Relaxed structures from a DFT study of the reaction H* + H* → H2(g) (recombinative desorption) with one atom from each of two neighbouring top atoms that aren't dimerised (SiH-H and GeH-H) on H-covered Si(001)-2×1

They can include metastable forms and reference structures, such as a clean host or a free molecule. Learned potentials proposed many of the starting structures, and made any amorphous part.

A slab (GeH50Si111), relaxed in r2SCAN+rVV10 with the first 64 atoms held:
162
Lattice="15.3748 0 0 0 15.3748 0 0 0 25" pbc="T T F"
H 1.922 0.789 6
H 5.766 0.789 6
H 9.609 0.789 6
H 13.453 0.789 6
H 1.922 3.055 6
H 5.766 3.055 6
H 9.609 3.055 6
H 13.453 3.055 6
H 1.922 4.633 6
H 5.766 4.633 6
H 9.609 4.633 6
H 13.453 4.633 6
H 1.922 6.899 6
H 5.766 6.899 6
H 9.609 6.899 6
H 13.453 6.899 6
H 1.922 8.476 6
H 5.766 8.476 6
H 9.609 8.476 6
H 13.453 8.476 6
H 1.922 10.742 6
H 5.766 10.742 6
H 9.609 10.742 6
H 13.453 10.742 6
H 1.922 12.32 6
H 5.766 12.32 6
H 9.609 12.32 6
H 13.453 12.32 6
H 1.922 14.586 6
H 5.766 14.586 6
H 9.609 14.586 6
H 13.453 14.586 6
Si 1.922 1.922 6.968
Si 5.766 1.922 6.968
Si 9.609 1.922 6.968
Si 13.453 1.922 6.968
Si 1.922 5.766 6.968
Si 5.766 5.766 6.968
Si 9.609 5.766 6.968
Si 13.453 5.766 6.968
Si 1.922 9.609 6.968
Si 5.766 9.609 6.968
Si 9.609 9.609 6.968
Si 13.453 9.609 6.968
Si 1.922 13.453 6.968
Si 5.766 13.453 6.968
Si 9.609 13.453 6.968
Si 13.453 13.453 6.968
Si 0 1.922 8.327
Si 3.844 1.922 8.327
Si 7.687 1.922 8.327
Si 11.531 1.922 8.327
Si 0 5.766 8.327
Si 3.844 5.766 8.327
Si 7.687 5.766 8.327
Si 11.531 5.766 8.327
Si 0 9.609 8.327
Si 3.844 9.609 8.327
Si 7.687 9.609 8.327
Si 11.531 9.609 8.327
Si 0 13.453 8.327
Si 3.844 13.453 8.327
Si 7.687 13.453 8.327
Si 11.531 13.453 8.327
Si 3.877 0 9.684
Si 7.653 0 9.683
Si 11.565 0 9.683
Si 15.341 0 9.684
Si 3.871 3.84 9.675
Si 7.667 3.848 9.693
Si 11.552 3.848 9.693
Si 15.348 3.839 9.675
Si 3.875 7.687 9.683
Si 7.653 7.687 9.686
Si 11.567 7.687 9.685
Si 15.342 7.687 9.683
Si 3.871 11.535 9.675
Si 7.667 11.527 9.693
Si 11.552 11.527 9.693
Si 15.348 11.536 9.675
Si 1.922 0 10.957
Si 9.609 0 10.956
Si 1.922 3.842 10.956
Si 9.609 3.878 11.005
Si 1.922 7.687 10.957
Si 9.611 7.687 10.96
Si 1.922 11.533 10.956
Si 9.609 11.496 11.005
Si 5.765 0 11.127
Si 13.453 0 11.127
Si 5.758 3.829 11.104
Si 13.462 3.828 11.103
Si 5.763 7.688 11.124
Si 13.455 7.687 11.127
Si 5.758 11.546 11.104
Si 13.462 11.547 11.103
Si 1.921 1.921 12.273
Si 9.608 1.924 12.276
Si 1.922 5.763 12.271
Si 9.611 5.822 12.342
Si 1.922 9.611 12.27
Si 9.61 9.552 12.343
Si 1.922 13.453 12.273
Si 9.608 13.451 12.276
Si 5.764 1.922 12.525
Si 13.453 1.921 12.526
Si 5.751 5.739 12.495
Si 13.469 5.736 12.496
Si 5.751 9.636 12.496
Si 13.469 9.639 12.495
Si 5.764 13.453 12.526
Si 13.453 13.453 12.526
Si 0.109 1.922 13.767
Si 3.734 1.922 13.766
Si 7.796 1.921 13.768
Si 11.42 1.917 13.767
Si 11.475 5.739 13.773
Si 0.108 5.761 13.76
Si 3.737 5.761 13.759
Si 7.746 5.758 13.776
Si 0.108 9.613 13.759
Si 3.737 9.613 13.759
Si 7.746 9.617 13.776
Si 11.474 9.637 13.773
Si 0.11 13.452 13.766
Si 3.734 13.452 13.766
Si 7.796 13.454 13.768
Si 11.42 13.458 13.767
Si 0.718 0 14.985
Si 3.126 0 14.985
Si 8.404 0 14.99
Si 10.812 0 14.99
Si 0.718 3.844 14.986
Si 3.126 3.844 14.984
Si 8.4 3.841 14.992
Si 10.815 3.833 14.992
Si 0.72 7.687 14.97
Si 3.126 7.687 14.97
Si 0.718 11.53 14.984
Si 3.126 11.53 14.985
Si 8.4 11.534 14.993
Si 10.814 11.542 14.993
Si 7.551 7.687 15.103
Ge 11.663 7.687 15.134
H 6.17 7.687 15.668
H 13.083 7.688 15.722
H 8.493 7.687 16.253
H 10.697 7.688 16.317
H 0.182 -0.001 16.379
H 3.661 0.001 16.379
H 7.867 -0.001 16.383
H 11.35 0.001 16.383
H 0.18 3.846 16.379
H 3.663 3.846 16.378
H 7.873 3.83 16.389
H 11.344 3.825 16.388
H 0.206 7.687 16.371
H 3.64 7.688 16.37
H 0.181 11.528 16.377
H 3.663 11.529 16.378
H 7.872 11.546 16.389
H 11.344 11.549 16.388
